Relaxed structures from a DFT study of these cases:
- (benzene)(1,3-cyclohexadiene)ruthenium adsorbed on a full inhibitor layer of acetic acid (bound by AcOH + OH* → C2H3O2* + H2O; 3.4 per nm²) on amorphous SiO2 with 4.1 OH per nm²
- the reaction O-H* + Ru(C6H6)(chd) → O-Ru(C6H6)(chd·H)* (Ru(C6H6)(chd) = (benzene)(1,3-cyclohexadiene)ruthenium) at a full inhibitor layer of acetic acid (bound by AcOH + OH* → C2H3O2* + H2O; 3.4 per nm²) on amorphous SiO2 with 4.1 OH per nm²
- the reaction Ru(C6H6)(chd) → Ru(C6H6)* + chd (Ru(C6H6)(chd) = (benzene)(1,3-cyclohexadiene)ruthenium) at a full inhibitor layer of acetic acid (bound by AcOH + OH* → C2H3O2* + H2O; 3.4 per nm²) on amorphous SiO2 with 4.1 OH per nm²
- the reaction [C2H3O2]* + Ru(C6H6)(chd) → [C2H3O2]Ru(C6H6)* + chd (Ru(C6H6)(chd) = (benzene)(1,3-cyclohexadiene)ruthenium) at a full inhibitor layer of acetic acid (bound by AcOH + OH* → C2H3O2* + H2O; 3.4 per nm²) on amorphous SiO2 with 4.1 OH per nm²
- (benzene)(1,3-cyclohexadiene)ruthenium adsorbed on a full inhibitor layer of acetic acid (bound by AcOH + OH* → C2H3O2* + H2O; 3.4 per nm²), less one molecule per cell, on amorphous SiO2 with 4.1 OH per nm²
- the reaction O-H* + Ru(C6H6)(chd) → O-Ru(C6H6)(chd·H)* (Ru(C6H6)(chd) = (benzene)(1,3-cyclohexadiene)ruthenium) at a full inhibitor layer of acetic acid (bound by AcOH + OH* → C2H3O2* + H2O; 3.4 per nm²), less one molecule per cell, on amorphous SiO2 with 4.1 OH per nm²
- the reaction [C2H3O2]* + Ru(C6H6)(chd) → [C2H3O2]Ru(C6H6)* + chd (Ru(C6H6)(chd) = (benzene)(1,3-cyclohexadiene)ruthenium) at a full inhibitor layer of acetic acid (bound by AcOH + OH* → C2H3O2* + H2O; 3.4 per nm²), less one molecule per cell, on amorphous SiO2 with 4.1 OH per nm²
- the reaction Ru(C6H6)(chd) → Ru(C6H6)* + chd (Ru(C6H6)(chd) = (benzene)(1,3-cyclohexadiene)ruthenium) at a full inhibitor layer of acetic acid (bound by AcOH + OH* → C2H3O2* + H2O; 3.4 per nm²), less one molecule per cell, on amorphous SiO2 with 4.1 OH per nm²

They can include metastable forms and reference structures, such as a clean host or a free molecule. Learned potentials proposed many of the starting structures, and made any amorphous part.

A slab (C22H36O65RuSi29), relaxed in r2SCAN+rVV10 with the first 34 atoms held:
153
Lattice="12.0481 0 0 -0.1842 12.0409 0 0 0 30" pbc="T T F"
H 6.495 8.504 6
H 1.397 2.37 6.221
H 5.891 4.253 6.189
H 11.44 11.547 6.236
O 0.269 11.591 6.618
O 0.771 2.226 6.933
O 8.161 3.645 7.092
H 10.633 4.226 7.212
Si 6.606 3.958 7.436
Si 6.571 8.685 7.449
Si 0.771 0.764 7.654
O 7.192 10.182 7.744
H 2.94 4.14 7.884
Si 9.444 3.98 8.027
O 5.941 2.668 8.148
O 7.549 7.546 8.092
O 5.076 8.57 8.086
O 2.237 0.405 8.21
O 6.488 5.182 8.481
O 9.145 0.083 8.704
O 11.695 0.874 8.784
O 9.067 5.368 8.81
O 3.884 10.753 8.875
O 9.703 2.679 8.951
Si 7.654 6.183 8.968
Si 7.948 10.878 9.001
Si 3.326 0.06 9.346
Si 10.2 1.178 9.301
Si 4.285 9.267 9.312
O 8.806 9.659 9.647
O 2.968 8.441 9.835
O 6.863 11.426 10.101
O 5.329 9.28 10.562
O 2.308 11.819 10.685
Si 2.999 4.297 9.329
O 2.994 5.891 9.476
O 4.473 1.163 9.659
Si 5.351 2.52 9.656
O 4.371 3.748 9.988
O 1.79 3.576 10.133
O 7.312 6.456 10.522
Si 2.842 7.025 10.586
O 6.538 2.646 10.766
O 10.339 1.106 10.908
Si 9.202 9.474 11.214
O 1.413 6.792 11.316
O 10.687 10.001 11.477
O 11.74 3.287 11.575
O 4.137 7.036 11.582
Si 1.314 3.314 11.664
O 9.009 7.964 11.739
Si 7.109 11.481 11.711
O 9.045 3.176 11.768
Si 10.462 2.373 11.925
Si 4.974 8.402 11.92
Si 7.599 2.462 11.969
Si 7.67 7.079 11.962
Si 2.005 0.292 12.135
O 7.904 0.88 12.073
O 8.194 10.373 12.091
O 1.964 1.922 12.208
O 0.322 11.799 12.312
O 6.411 7.958 12.522
O 1.757 4.574 12.61
O 5.881 11.253 12.747
Si 1.223 6.105 12.79
Si 11.423 10.603 12.782
O 4.005 9.241 12.899
O 7.973 5.928 13.044
O 2.79 11.617 13.215
O 10.737 1.829 13.42
O 11.756 6.075 13.398
O 0.206 9.346 13.356
O 7.054 2.854 13.453
O 1.962 7.226 13.723
O 10.347 11.248 13.844
Si 3.352 10.293 13.952
H 5.554 4.881 14.053
Si 10.241 0.695 14.44
H 5.114 6.546 14.379
Si 1.145 8.488 14.363
Si 5.892 11.363 14.384
Si 8.545 5.718 14.539
O 9.175 4.239 14.629
O 6.136 0.861 14.811
O 8.708 1.057 14.798
Si 7.34 1.926 14.763
C 5.181 5.553 14.829
Si 11.29 6.514 14.903
O 9.707 6.815 14.874
O 2.254 9.536 14.871
O 7.164 10.462 14.931
O 4.532 10.74 14.956
O 0.999 0.36 15.193
H 4.198 5.233 15.167
O 0.087 7.815 15.408
H 9.389 3.913 15.533
O 1.585 4.927 15.484
O 7.407 6.002 15.68
H 9.47 9.628 15.742
O 10.967 0.753 15.929
O 11.491 5.303 16.018
C 6.132 5.596 15.979
C 0.221 0.414 16.112
O 7.173 2.804 16.132
C 0.634 4.674 16.182
C 7.598 10.516 16.219
H 8.278 8.515 16.365
H 3.877 7.813 16.538
C 8.678 9.525 16.485
O 7.133 11.29 17.02
O 9.156 3.206 17.095
O 5.855 5.357 17.122
C 7.982 2.928 17.209
H 11.732 3.1 17.25
H 1.489 3.058 17.254
C 0.602 3.685 17.295
C 3.258 7.991 17.411
H 3.403 10.182 17.388
C 0.543 0.087 17.532
H 9.067 9.653 17.491
H 1.61 0.198 17.704
H 0.104 11.077 17.7
C 2.997 9.31 17.887
H 3.122 5.947 18.034
H 0.626 6.753 18.062
H 12.005 0.687 18.224
H 0.585 4.233 18.241
C 2.767 6.951 18.262
H 6.908 7.468 18.371
H 6.93 1.662 18.512
C 7.265 2.702 18.489
H 6.378 3.337 18.506
C 1.363 7.035 18.827
H 0.199 8.874 18.821
H 6.627 9.909 18.938
C 2.287 9.34 19.133
C 6.33 7.774 19.234
H 7.915 2.914 19.332
Ru 4.138 8.247 19.328
C 1.075 8.452 19.338
C 6.165 9.144 19.55
H 1.262 6.31 19.641
H 2.231 10.308 19.629
H 5.702 5.758 19.679
C 5.65 6.793 19.99
H 0.819 8.434 20.401
C 5.366 9.517 20.66
H 5.208 10.564 20.883
C 4.867 7.161 21.125
C 4.732 8.523 21.455
H 4.348 6.405 21.7
H 4.098 8.818 22.281

A slab (C22H36O65RuSi29), relaxed in r2SCAN+rVV10 with the first 34 atoms held:
153
Lattice="12.0481 0 0 -0.1842 12.0409 0 0 0 30" pbc="T T F"
H 6.495 8.504 6
H 1.397 2.37 6.221
H 5.891 4.253 6.189
H 11.44 11.547 6.236
O 0.269 11.591 6.618
O 0.771 2.226 6.933
O 8.161 3.645 7.092
H 10.633 4.226 7.212
Si 6.606 3.958 7.436
Si 6.571 8.685 7.449
Si 0.771 0.764 7.654
O 7.192 10.182 7.744
H 2.94 4.14 7.884
Si 9.444 3.98 8.027
O 5.941 2.668 8.148
O 7.549 7.546 8.092
O 5.076 8.57 8.086
O 2.237 0.405 8.21
O 6.488 5.182 8.481
O 9.145 0.083 8.704
O 11.695 0.874 8.784
O 9.067 5.368 8.81
O 3.884 10.753 8.875
O 9.703 2.679 8.951
Si 7.654 6.183 8.968
Si 7.948 10.878 9.001
Si 3.326 0.06 9.346
Si 10.2 1.178 9.301
Si 4.285 9.267 9.312
O 8.806 9.659 9.647
O 2.968 8.441 9.835
O 6.863 11.426 10.101
O 5.329 9.28 10.562
O 2.308 11.819 10.685
Si 3 4.298 9.331
O 2.994 5.892 9.479
O 4.473 1.163 9.659
Si 5.353 2.52 9.658
O 4.372 3.748 9.988
O 1.791 3.581 10.139
O 7.306 6.46 10.518
Si 2.843 7.027 10.59
O 6.537 2.645 10.773
O 10.34 1.103 10.908
Si 9.202 9.475 11.213
O 1.415 6.792 11.324
O 10.689 9.997 11.474
O 11.742 3.282 11.58
O 4.137 7.039 11.586
Si 1.315 3.314 11.669
O 9.011 7.964 11.736
Si 7.11 11.482 11.71
O 9.048 3.174 11.765
Si 10.464 2.368 11.927
Si 4.976 8.405 11.924
Si 7.603 2.46 11.972
Si 7.671 7.079 11.956
Si 2 0.291 12.133
O 7.909 0.878 12.073
O 8.196 10.373 12.092
O 1.968 1.922 12.21
O 0.314 11.806 12.299
O 6.413 7.956 12.523
O 1.754 4.572 12.621
O 5.881 11.258 12.743
Si 1.22 6.105 12.796
Si 11.429 10.601 12.775
O 4.01 9.239 12.911
O 7.985 5.917 13.022
O 2.774 11.605 13.212
O 0.231 9.351 13.338
O 10.734 1.818 13.42
O 11.752 6.073 13.405
O 7.072 2.851 13.461
O 1.96 7.219 13.736
O 10.359 11.234 13.847
H 5.633 4.963 13.853
Si 3.347 10.292 13.96
H 5.022 6.534 14.342
Si 10.251 0.681 14.443
Si 1.146 8.49 14.364
Si 5.89 11.368 14.381
Si 8.544 5.702 14.52
O 9.202 4.235 14.608
C 5.183 5.508 14.683
O 6.148 0.863 14.814
O 8.718 1.038 14.807
Si 7.358 1.92 14.771
Si 11.276 6.523 14.904
O 9.69 6.812 14.873
O 2.255 9.53 14.887
O 7.147 10.445 14.928
H 4.227 5.066 14.955
O 4.522 10.766 14.952
O 1.014 0.387 15.161
O 0.07 7.83 15.398
H 9.411 3.903 15.511
O 1.577 4.93 15.527
O 7.375 5.953 15.637
H 9.383 9.516 15.765
O 10.987 0.739 15.928
C 6.09 5.529 15.871
O 11.481 5.328 16.036
C 0.246 0.413 16.09
O 7.198 2.793 16.143
C 0.613 4.69 16.213
C 7.536 10.471 16.236
H 4.897 8.387 16.357
H 8.166 8.466 16.455
C 8.599 9.467 16.521
H 3.341 6.463 16.804
O 5.763 5.262 16.992
O 7.039 11.225 17.034
O 9.196 3.214 17.066
C 4.134 8.465 17.124
C 8.018 2.959 17.206
H 11.727 3.06 17.198
C 0.556 3.697 17.323
H 1.476 3.12 17.352
C 3.261 7.378 17.377
C 0.591 0.064 17.5
H 8.999 9.624 17.519
H 1.665 0.139 17.646
H 0.115 11.064 17.668
H 4.794 10.414 17.782
C 4.07 9.623 17.928
H 0.043 0.681 18.21
H 0.418 4.226 18.269
C 2.268 7.497 18.383
C 7.31 2.822 18.502
H 6.463 3.509 18.505
H 6.915 1.806 18.575
H 1.607 6.665 18.593
H 6.79 6.7 18.834
C 3.086 9.743 18.953
C 2.19 8.673 19.171
H 7.982 3.034 19.327
Ru 4.271 7.899 19.279
H 3.05 10.626 19.578
C 6.177 7.036 19.663
H 6.802 9.09 19.655
H 4.963 5.213 19.813
H 1.474 8.726 19.983
C 5.155 6.205 20.207
C 6.177 8.37 20.183
C 4.326 6.862 21.175
H 3.427 6.328 21.475
C 6.046 8.611 21.673
H 5.807 9.664 21.843
H 7.011 8.432 22.168
C 4.955 7.708 22.264
H 4.177 8.31 22.742
H 5.367 7.061 23.05

A slab (C22H36O65RuSi29), relaxed in r2SCAN+rVV10 with the first 34 atoms held:
153
Lattice="12.0481 0 0 -0.1842 12.0409 0 0 0 30" pbc="T T F"
H 6.495 8.504 6
H 1.397 2.37 6.221
H 5.891 4.253 6.189
H 11.44 11.547 6.236
O 0.269 11.591 6.618
O 0.771 2.226 6.933
O 8.161 3.645 7.092
H 10.633 4.226 7.212
Si 6.606 3.958 7.436
Si 6.571 8.685 7.449
Si 0.771 0.764 7.654
O 7.192 10.182 7.744
H 2.94 4.14 7.884
Si 9.444 3.98 8.027
O 5.941 2.668 8.148
O 7.549 7.546 8.092
O 5.076 8.57 8.086
O 2.237 0.405 8.21
O 6.488 5.182 8.481
O 9.145 0.083 8.704
O 11.695 0.874 8.784
O 9.067 5.368 8.81
O 3.884 10.753 8.875
O 9.703 2.679 8.951
Si 7.654 6.183 8.968
Si 7.948 10.878 9.001
Si 3.326 0.06 9.346
Si 10.2 1.178 9.301
Si 4.285 9.267 9.312
O 8.806 9.659 9.647
O 2.968 8.441 9.835
O 6.863 11.426 10.101
O 5.329 9.28 10.562
O 2.308 11.819 10.685
Si 2.998 4.296 9.329
O 2.981 5.889 9.485
O 4.472 1.165 9.661
Si 5.351 2.523 9.656
O 4.371 3.751 9.986
O 1.791 3.563 10.125
O 7.306 6.461 10.518
Si 2.836 7.028 10.592
O 6.54 2.653 10.763
O 10.331 1.103 10.909
Si 9.205 9.475 11.214
O 1.406 6.806 11.324
O 10.693 9.996 11.475
O 11.743 3.278 11.565
O 4.133 7.038 11.586
Si 1.316 3.31 11.658
O 9.005 7.965 11.741
Si 7.11 11.481 11.71
O 9.046 3.175 11.772
Si 10.463 2.371 11.924
Si 4.971 8.404 11.921
Si 7.596 2.467 11.968
Si 7.664 7.08 11.959
Si 2.003 0.295 12.133
O 7.892 0.884 12.072
O 8.204 10.38 12.091
O 1.978 1.926 12.212
O 0.307 11.835 12.293
O 6.408 7.96 12.524
O 1.751 4.578 12.594
O 5.888 11.236 12.75
Si 1.207 6.103 12.79
Si 11.432 10.621 12.768
O 4.001 9.244 12.9
O 7.959 5.918 13.032
O 2.762 11.602 13.227
O 0.268 9.39 13.32
O 10.748 1.831 13.419
O 7.046 2.863 13.449
O 11.734 6.075 13.385
O 1.945 7.213 13.737
O 10.351 11.25 13.834
H 5.542 4.921 14.029
Si 3.349 10.286 13.963
Si 10.239 0.697 14.431
H 5.019 6.545 14.438
Si 1.142 8.498 14.351
Si 5.898 11.361 14.385
Si 8.522 5.722 14.532
O 9.161 4.249 14.641
O 6.129 0.864 14.795
O 8.703 1.066 14.77
Si 7.333 1.929 14.755
C 5.148 5.537 14.841
Si 11.26 6.537 14.882
O 9.676 6.83 14.852
O 2.278 9.503 14.899
O 7.162 10.468 14.962
O 4.534 10.743 14.957
H 4.188 5.153 15.179
O 0.964 0.187 15.272
O 1.518 4.839 15.417
O 0.032 7.861 15.357
H 9.365 3.924 15.548
O 7.377 6.018 15.661
H 9.533 9.693 15.741
O 10.946 0.759 15.928
O 11.476 5.363 16.03
C 6.114 5.589 15.978
O 7.166 2.799 16.128
C 0.164 0.335 16.162
C 0.589 4.676 16.169
C 7.672 10.599 16.223
H 2.798 7.217 16.43
H 8.345 8.59 16.387
C 8.746 9.6 16.491
O 7.275 11.437 16.991
O 9.142 3.207 17.099
O 5.857 5.343 17.124
C 7.971 2.913 17.21
H 5.953 8.437 17.162
H 1.413 3.076 17.288
H 11.66 3.2 17.349
C 0.557 3.744 17.331
C 2.425 7.251 17.449
H 1.631 9.244 17.398
H 9.142 9.743 17.492
H 4.55 10.474 17.509
C 0.41 0.046 17.606
H 11.806 11.126 17.842
H 1.293 12.01 17.794
C 1.719 8.359 18.025
H 3.393 5.397 18.107
C 5.568 8.667 18.15
H 11.992 0.798 18.24
H 0.611 4.341 18.245
C 4.774 9.826 18.346
C 2.748 6.224 18.384
H 11.708 7.822 18.351
H 6.915 1.628 18.488
C 7.256 2.666 18.485
H 6.376 3.309 18.519
C 0.543 8.103 18.944
Ru 3.618 8.062 18.992
H 6.405 6.89 19.068
C 5.834 7.795 19.232
H 7.911 2.856 19.33
H 0.282 9.031 19.463
C 4.236 10.106 19.63
C 2.3 6.495 19.718
H 3.601 10.973 19.768
H 0.17 6.179 19.902
C 0.893 7.006 19.96
H 2.687 5.837 20.495
C 5.242 8.05 20.489
C 4.455 9.221 20.702
H 0.826 7.392 20.98
H 5.37 7.341 21.296
H 4.005 9.409 21.668

A slab (C10H22O65Si29), relaxed in r2SCAN+rVV10 with the first 34 atoms held:
126
Lattice="12.0481 0 0 -0.1842 12.0409 0 0 0 27.5" pbc="T T F"
H 6.495 8.504 6
H 1.397 2.37 6.221
H 5.891 4.253 6.189
H 11.44 11.547 6.235
O 0.269 11.591 6.618
O 0.771 2.226 6.933
O 8.161 3.645 7.092
H 10.633 4.226 7.212
Si 6.606 3.958 7.436
Si 6.571 8.685 7.449
Si 0.771 0.764 7.654
O 7.192 10.182 7.743
H 2.94 4.14 7.884
Si 9.444 3.98 8.027
O 5.941 2.668 8.148
O 7.549 7.546 8.092
O 5.076 8.57 8.086
O 2.237 0.405 8.21
O 6.488 5.182 8.481
O 9.145 0.083 8.704
O 11.695 0.874 8.784
O 9.067 5.368 8.81
O 3.884 10.753 8.875
O 9.703 2.679 8.951
Si 7.654 6.183 8.968
Si 7.948 10.878 9
Si 3.326 0.06 9.347
Si 10.2 1.178 9.301
Si 4.285 9.267 9.312
O 8.806 9.659 9.647
O 2.968 8.441 9.835
O 6.863 11.426 10.101
O 5.329 9.28 10.562
O 2.308 11.819 10.685
Si 3 4.295 9.329
O 2.991 5.89 9.476
O 4.473 1.164 9.66
Si 5.352 2.521 9.655
O 4.373 3.75 9.987
O 1.794 3.567 10.132
O 7.307 6.457 10.52
Si 2.841 7.025 10.585
O 6.542 2.649 10.76
O 10.336 1.103 10.908
Si 9.201 9.475 11.215
O 1.409 6.791 11.311
O 10.69 9.989 11.488
O 11.745 3.279 11.571
O 4.134 7.037 11.583
Si 1.318 3.307 11.663
O 9.003 7.965 11.738
Si 7.108 11.485 11.71
O 9.048 3.178 11.766
Si 10.463 2.372 11.923
Si 4.971 8.403 11.922
Si 7.6 2.468 11.964
Si 7.664 7.079 11.959
Si 2 0.286 12.135
O 7.9 0.885 12.072
O 8.198 10.38 12.09
O 1.97 1.917 12.215
O 0.308 11.813 12.302
O 6.408 7.958 12.522
O 1.758 4.57 12.605
O 5.88 11.256 12.745
Si 1.22 6.1 12.782
Si 11.423 10.612 12.786
O 4.004 9.243 12.903
O 7.967 5.925 13.037
O 2.759 11.594 13.227
O 10.738 1.829 13.419
O 7.049 2.869 13.443
O 11.753 6.07 13.389
O 0.236 9.374 13.362
O 1.959 7.218 13.717
O 10.339 11.252 13.843
Si 3.352 10.283 13.968
H 5.58 4.941 14.066
Si 10.227 0.7 14.436
H 5.049 6.568 14.449
Si 1.154 8.486 14.361
Si 5.89 11.375 14.382
Si 8.541 5.726 14.532
O 9.18 4.251 14.628
O 6.124 0.877 14.799
O 8.695 1.074 14.786
Si 7.327 1.942 14.754
O 9.704 6.831 14.85
C 5.18 5.567 14.866
Si 11.282 6.519 14.888
O 2.282 9.497 14.905
O 7.162 10.481 14.935
O 4.531 10.753 14.957
H 4.22 5.189 15.206
O 0.959 0.223 15.254
O 0.086 7.815 15.396
H 9.377 3.921 15.535
O 1.557 4.885 15.485
O 7.418 6.02 15.677
H 9.457 9.607 15.722
O 10.94 0.765 15.931
O 11.474 5.321 16.019
C 6.14 5.645 16.009
O 7.159 2.827 16.119
C 0.165 0.358 16.151
C 0.598 4.664 16.184
C 7.615 10.548 16.22
H 8.252 8.533 16.391
C 8.677 9.536 16.481
O 7.181 11.343 17.014
O 9.14 3.215 17.09
C 7.964 2.942 17.2
O 5.872 5.466 17.162
H 1.392 3.015 17.259
H 11.642 3.15 17.293
C 0.541 3.688 17.31
H 9.085 9.675 17.478
C 0.431 0.075 17.592
H 1.501 0.008 17.768
H 11.835 11.154 17.836
H 12.015 0.825 18.23
H 0.576 4.245 18.249
H 6.883 1.686 18.487
C 7.242 2.718 18.476
H 6.373 3.377 18.505
H 7.898 2.905 19.321

A slab (C22H36O65RuSi29), relaxed in r2SCAN+rVV10 with the first 34 atoms held:
153
Lattice="12.0481 0 0 -0.1842 12.0409 0 0 0 30" pbc="T T F"
H 6.495 8.504 6
H 1.397 2.37 6.221
H 5.891 4.253 6.189
H 11.44 11.547 6.235
O 0.269 11.591 6.618
O 0.771 2.226 6.933
O 8.161 3.645 7.092
H 10.633 4.226 7.212
Si 6.606 3.958 7.436
Si 6.571 8.685 7.449
Si 0.771 0.764 7.654
O 7.192 10.182 7.744
H 2.94 4.14 7.884
Si 9.444 3.98 8.027
O 5.941 2.668 8.148
O 7.549 7.546 8.092
O 5.076 8.57 8.086
O 2.237 0.405 8.21
O 6.488 5.182 8.481
O 9.145 0.083 8.704
O 11.695 0.874 8.784
O 9.067 5.368 8.81
O 3.884 10.753 8.875
O 9.703 2.679 8.951
Si 7.654 6.183 8.968
Si 7.948 10.878 9.001
Si 3.326 0.06 9.346
Si 10.2 1.178 9.301
Si 4.285 9.267 9.312
O 8.806 9.659 9.647
O 2.968 8.441 9.835
O 6.863 11.426 10.101
O 5.329 9.28 10.562
O 2.308 11.819 10.685
Si 3.019 4.3 9.326
O 3.059 5.896 9.434
O 4.472 1.16 9.656
Si 5.356 2.511 9.655
O 4.376 3.737 9.995
O 1.801 3.623 10.155
O 7.331 6.433 10.526
Si 2.867 7.015 10.549
O 6.538 2.623 10.763
O 10.304 1.097 10.912
O 1.396 6.775 11.192
Si 9.186 9.471 11.221
O 11.72 3.26 11.523
O 10.658 10.028 11.505
O 4.13 7.027 11.577
Si 1.287 3.317 11.663
O 9.011 7.958 11.748
Si 7.092 11.481 11.709
O 9.018 3.179 11.776
Si 10.433 2.376 11.91
Si 4.982 8.389 11.922
Si 7.57 2.465 11.992
Si 7.696 7.031 11.978
Si 1.979 0.286 12.132
O 7.872 0.879 12.127
O 8.165 10.363 12.089
O 1.961 1.933 12.217
O 0.265 11.873 12.295
O 6.416 7.91 12.508
O 1.63 4.601 12.637
Si 1.096 6.154 12.654
O 5.83 11.227 12.689
Si 11.365 10.686 12.802
O 4.001 9.223 12.896
O 8.033 5.865 13.043
O 11.603 6.212 13.175
O 2.702 11.555 13.227
O 10.696 1.907 13.434
O 7.008 2.923 13.448
O 0.175 9.461 13.407
H 5.57 5.467 13.734
O 1.835 7.21 13.654
O 10.242 11.354 13.811
Si 3.328 10.244 13.967
Si 1.075 8.495 14.349
Si 5.858 11.362 14.322
Si 10.15 0.788 14.45
H 4.071 6.206 14.381
C 5.084 5.887 14.615
O 6.103 0.872 14.687
Si 8.284 5.821 14.668
Si 7.224 2.034 14.795
Si 11.262 6.459 14.768
O 7.177 10.513 14.841
O 8.657 1.26 14.879
O 2.26 9.442 14.89
O 4.499 10.781 14.935
H 2.051 3.354 14.971
O 9.692 6.608 14.967
C 5.84 7.039 15.197
O 7.189 6.925 15.256
O -0.02 7.79 15.328
O 0.659 12.006 15.302
O 8.254 4.424 15.399
H 5.029 5.087 15.361
O 11.824 5.11 15.525
H 0.508 2.796 15.623
H 9.528 9.755 15.568
O 5.324 8.018 15.673
C 1.386 3.398 15.837
O 10.911 0.825 15.919
C 1.012 4.826 16.057
C 7.617 10.524 16.122
C 0.1 0.334 16.176
H 8.412 8.582 16.218
O 6.773 2.611 16.291
C 8.769 9.606 16.336
O 4.567 3.047 16.395
H 10.123 3.688 16.477
O 1.676 5.648 16.623
H 1.953 3.023 16.686
C 5.484 2.404 16.811
O 7.109 11.222 16.968
H 8.725 1.732 17.235
H 6.54 5.483 17.217
H 9.183 9.754 17.33
H 5.253 0.41 17.379
C 9.989 3.489 17.533
H 6.765 7.183 17.545
C 0.399 0.33 17.637
Ru 7.875 4.195 17.575
H 1.232 12.03 17.806
C 5.421 1.37 17.874
H 0.245 1.331 18.044
C 9.172 2.399 17.959
H 11.598 4.826 18.124
C 6.773 6.243 18.09
H 11.554 11.715 18.147
H 6.361 1.284 18.412
C 10.954 4.017 18.444
H 4.589 1.583 18.54
H 4.671 6.377 18.574
H 8.935 6.598 18.615
C 8.095 5.916 18.678
H 4.878 4.054 18.783
C 5.6 6.061 19.05
C 9.355 1.87 19.273
C 6.923 3.976 19.487
C 5.537 4.595 19.469
H 8.782 0.996 19.565
C 8.08 4.798 19.566
C 11.103 3.484 19.695
H 5.772 6.708 19.914
H 6.991 3.009 19.978
C 10.291 2.396 20.117
H 8.972 4.504 20.097
H 11.859 3.878 20.364
H 5.088 4.491 20.463
H 10.444 1.965 21.1

A slab (C22H36O65RuSi29), relaxed in r2SCAN+rVV10 with the first 34 atoms held:
153
Lattice="12.0481 0 0 -0.1842 12.0409 0 0 0 30" pbc="T T F"
H 6.495 8.504 6
H 1.397 2.37 6.221
H 5.891 4.253 6.189
H 11.44 11.547 6.235
O 0.269 11.591 6.618
O 0.771 2.226 6.933
O 8.161 3.645 7.092
H 10.633 4.226 7.212
Si 6.606 3.958 7.436
Si 6.571 8.685 7.449
Si 0.771 0.764 7.654
O 7.192 10.182 7.744
H 2.94 4.14 7.884
Si 9.444 3.98 8.027
O 5.941 2.668 8.148
O 7.549 7.546 8.092
O 5.076 8.57 8.086
O 2.237 0.405 8.21
O 6.488 5.182 8.481
O 9.145 0.083 8.704
O 11.695 0.874 8.784
O 9.067 5.368 8.81
O 3.884 10.753 8.875
O 9.703 2.679 8.951
Si 7.654 6.183 8.968
Si 7.948 10.878 9.001
Si 3.326 0.06 9.346
Si 10.2 1.178 9.301
Si 4.285 9.267 9.312
O 8.806 9.659 9.647
O 2.968 8.441 9.835
O 6.863 11.426 10.101
O 5.329 9.28 10.562
O 2.308 11.819 10.685
Si 3.027 4.303 9.324
O 3.084 5.899 9.42
O 4.474 1.158 9.656
Si 5.357 2.509 9.655
O 4.379 3.734 9.997
O 1.806 3.636 10.159
O 7.333 6.432 10.527
Si 2.871 7.011 10.541
O 6.545 2.621 10.757
O 10.309 1.102 10.913
O 1.397 6.743 11.166
Si 9.185 9.472 11.222
O 11.729 3.265 11.53
O 10.657 10.032 11.507
O 4.127 7.029 11.577
Si 1.298 3.323 11.667
O 9.013 7.959 11.747
Si 7.093 11.484 11.708
O 9.023 3.182 11.775
Si 10.439 2.382 11.911
Si 4.981 8.389 11.922
Si 7.575 2.469 11.988
Si 7.697 7.033 11.978
Si 1.978 0.286 12.132
O 7.875 0.882 12.128
O 8.163 10.363 12.089
O 1.963 1.933 12.215
O 0.265 11.873 12.299
O 6.417 7.912 12.506
O 1.646 4.599 12.648
Si 1.112 6.153 12.647
O 5.829 11.232 12.688
Si 11.353 10.695 12.807
O 4.008 9.226 12.901
O 8.034 5.87 13.048
O 11.626 6.184 13.192
O 2.701 11.555 13.226
O 10.698 1.918 13.44
O 7.007 2.934 13.439
O 0.143 9.473 13.441
O 1.84 7.257 13.597
H 5.568 5.505 13.736
O 10.227 11.371 13.806
Si 3.328 10.246 13.968
Si 1.072 8.5 14.345
Si 5.855 11.372 14.319
H 4.072 6.25 14.387
Si 10.14 0.801 14.453
C 5.084 5.927 14.617
O 6.098 0.882 14.679
Si 8.285 5.835 14.673
Si 7.215 2.048 14.788
Si 11.27 6.44 14.777
O 7.175 10.529 14.844
O 8.65 1.283 14.881
H 0.887 2.828 14.934
O 2.255 9.449 14.889
O 4.497 10.79 14.935
O 9.7 6.613 14.965
C 5.849 7.07 15.204
O 7.199 6.949 15.26
O 0.005 7.763 15.334
O 0.648 12.033 15.301
O 8.241 4.441 15.41
H 5.017 5.126 15.36
O 11.776 5.085 15.571
H 9.53 9.786 15.579
O 5.341 8.049 15.691
O 10.886 0.803 15.931
C 1.185 3.249 15.897
C 1.025 4.729 15.863
H 2.212 2.986 16.126
O 1.883 5.54 16.073
C 7.613 10.542 16.126
C 0.063 0.285 16.18
H 8.416 8.602 16.213
O 6.75 2.626 16.28
O 4.544 3.06 16.349
C 8.767 9.627 16.342
H 10.086 3.679 16.497
H 0.498 2.846 16.643
C 5.453 2.416 16.78
O 7.103 11.239 16.972
H 8.677 1.722 17.244
H 6.514 5.488 17.207
H 5.235 0.417 17.34
H 9.173 9.77 17.34
H 6.742 7.188 17.544
C 0.316 0.13 17.644
C 9.942 3.477 17.551
Ru 7.837 4.195 17.576
C 5.374 1.38 17.84
H 1.172 11.909 17.815
C 9.12 2.389 17.971
H 11.533 11.376 18.025
H 11.555 4.803 18.142
C 6.741 6.246 18.085
H 0.04 1.04 18.177
H 6.3 1.308 18.404
H 4.519 1.581 18.481
C 10.904 4.001 18.469
H 4.636 6.389 18.546
H 8.898 6.592 18.633
H 4.832 4.062 18.749
C 8.055 5.913 18.686
C 5.557 6.066 19.033
C 9.293 1.859 19.286
C 5.483 4.599 19.445
C 6.867 3.975 19.479
H 8.719 0.984 19.573
C 8.027 4.792 19.569
C 11.044 3.468 19.72
H 5.722 6.709 19.9
H 6.926 3.007 19.969
C 10.225 2.382 20.137
H 8.911 4.492 20.109
H 11.797 3.858 20.395
H 5.022 4.493 20.434
H 10.371 1.95 21.12
